Relaxed crystal structures

Ag2CdSnTe2Se2 (Fmm2), relaxed in HSEsol:
{"group": "Fmm2", "cell": {"a": 8.603, "b": 8.854, "c": 12.516}, "sites": [["Ag", "8b", 0.25, 0.25, 0], ["Cd", "4a", 0, 0, 0.2286], ["Sn", "4a", 0, 0, 0.7335], ["Te", "8c", 0, 0.2477, 0.8635], ["Se", "8d", 0.2393, 0, 0.6114]]}

Li4SnTeSe3 (Aea2), relaxed in HSEsol:
{"group": "Aea2", "cell": {"a": 12.181, "b": 12.164, "c": 11.906}, "sites": [["Te", "4a", 0, 0, 0.976], ["Te", "4a", 0, 0, 0.5257], ["Sn", "8b", 0.1156, 0.1178, 0.1311], ["Se", "8b", 0.241, 0.2494, 0.0296], ["Se", "8b", 0.2403, 0.0152, 0.2648], ["Se", "8b", 0.0164, 0.2418, 0.2679], ["Li", "8b", 0.1398, 0.1357, 0.4043], ["Li", "8b", 0.1269, 0.8694, 0.3815], ["Li", "8b", 0.1209, 0.1455, 0.6604], ["Li", "8b", 0.1413, 0.8822, 0.66]]}

Na4Li8Sn3Te12 (C2), relaxed in HSEsol:
{"group": "C2", "cell": {"a": 12.69, "b": 12.045, "c": 12.017, "beta": 114.88}, "sites": [["Te", "2a", 0, 0, 0], ["Te", "2a", 0, 0.4203, 0], ["Te", "4c", 0.2452, 0.724, 0.0433], ["Te", "4c", 0.3637, 0.4588, 0.2878], ["Te", "4c", 0.0795, 0.6962, 0.2879], ["Te", "4c", 0.0688, 0.2932, 0.3447], ["Te", "4c", 0.8007, 0.5195, 0.357], ["Sn", "4c", 0.1592, 0.5703, 0.152], ["Sn", "2b", 0, 0.4031, 0.5], ["Li", "4c", 0.2352, 0.0771, 0.1167], ["Li", "4c", 0.1793, 0.8556, 0.1969], ["Li", "4c", 0.9531, 0.1237, 0.1822], ["Li", "4c", 0.9258, 0.845, 0.1233], ["Na", "4c", 0.1669, 0.0939, 0.513], ["Na", "4c", 0.3268, 0.2665, 0.4325]]}

Na4Li8Sn3Te2S10 (C2), relaxed in HSEsol:
{"group": "C2", "cell": {"a": 12.049, "b": 10.864, "c": 10.292, "beta": 113.83}, "sites": [["Te", "2a", 0, 0, 0], ["Te", "2a", 0, 0.4074, 0], ["S", "4c", 0.2232, 0.6977, 0.0215], ["S", "4c", 0.3492, 0.4435, 0.3115], ["S", "4c", 0.0876, 0.6996, 0.2916], ["S", "4c", 0.0684, 0.2503, 0.3525], ["S", "4c", 0.8294, 0.4854, 0.3458], ["Sn", "4c", 0.1776, 0.5652, 0.1777], ["Sn", "2b", 0, 0.366, 0.5], ["Li", "4c", 0.4029, 0.0687, 0.184], ["Li", "4c", 0.1856, 0.8538, 0.1751], ["Li", "4c", 0.9347, 0.1854, 0.1283], ["Li", "4c", 0.9178, 0.8406, 0.139], ["Na", "4c", 0.1077, 0.0075, 0.4056], ["Na", "4c", 0.3045, 0.2235, 0.4153]]}

Li10ZnSn4Te5Se9 (R3), relaxed in HSEsol:
{"group": "R3", "cell": {"a": 11.123, "c": 21.75}, "sites": [["Te", "3a", 0, 0, 0], ["Te", "3a", 0, 0, 0.5054], ["Te", "9b", 0.1893, 0.936, 0.1583], ["Se", "9b", 0.1706, 0.7231, -0.012], ["Se", "9b", 0.8524, 0.2937, 0.0018], ["Se", "9b", 0.4798, 0.3789, 0.1632], ["Zn", "3a", 0, 0, 0.1258], ["Sn", "3a", 0, 0, 0.3849], ["Sn", "9b", 0.8531, 0.2871, 0.1154], ["Li", "3a", 0, 0, 0.88], ["Li", "9b", 0.2014, 0.9381, 0.0315], ["Li", "9b", 0.7746, 0.053, 0.9663], ["Li", "9b", 0.518, 0.5998, 0.952]]}

Li4SnTe4 (Aea2), relaxed in HSEsol:
{"group": "Aea2", "cell": {"a": 12.881, "b": 12.821, "c": 12.752}, "sites": [["Te", "4a", 0, 0, 0.988], ["Te", "4a", 0, 0, 0.5186], ["Sn", "8b", 0.1141, 0.1153, 0.1287], ["Te", "8b", 0.2409, 0.2471, 0.019], ["Te", "8b", 0.2438, 0.0087, 0.2613], ["Te", "8b", 0.0144, 0.2463, 0.2655], ["Li", "8b", 0.1333, 0.1268, 0.4006], ["Li", "8b", 0.1216, 0.8726, 0.3824], ["Li", "8b", 0.1195, 0.138, 0.6479], ["Li", "8b", 0.1339, 0.8832, 0.6446]]}

Li4SnTe4 (Aea2), relaxed in HSE06:
{"group": "Aea2", "cell": {"a": 13.009, "b": 12.951, "c": 12.921}, "sites": [["Te", "4a", 0, 0, 0.988], ["Te", "4a", 0, 0, 0.5153], ["Sn", "8b", 0.1142, 0.1152, 0.1266], ["Te", "8b", 0.2401, 0.2462, 0.0166], ["Te", "8b", 0.2435, 0.0088, 0.2578], ["Te", "8b", 0.0144, 0.2459, 0.2619], ["Li", "8b", 0.1341, 0.127, 0.3973], ["Li", "8b", 0.1208, 0.8727, 0.3794], ["Li", "8b", 0.1194, 0.1383, 0.6445], ["Li", "8b", 0.1342, 0.8833, 0.6412]]}

Li4SnTe4 (Pnma), relaxed in HSEsol:
{"group": "Pnma", "cell": {"a": 16.041, "b": 8.949, "c": 7.091}, "sites": [["Li", "4a", 0, 0, 0], ["Li", "4c", 0.4143, 0.25, 0.1165], ["Li", "8d", 0.1738, 0.0034, 0.1744], ["Sn", "4c", 0.092, 0.25, 0.6383], ["Te", "4c", 0.0813, 0.25, 0.2546], ["Te", "8d", 0.1619, -0.0032, 0.7786], ["Te", "4c", 0.4322, 0.25, 0.7207]]}

Li4SnTe4 (Cmcm), relaxed in HSEsol:
{"group": "Cmcm", "cell": {"a": 11.069, "b": 10.304, "c": 9.095}, "sites": [["Sn", "4c", 0, 0.3503, 0.25], ["Te", "8f", 0, 0.1993, 1.0025], ["Te", "8g", 0.2096, 0.4887, 0.25], ["Li", "8e", 0.1656, 0, 0], ["Li", "8g", 0.35, 0.2494, 0.25]]}
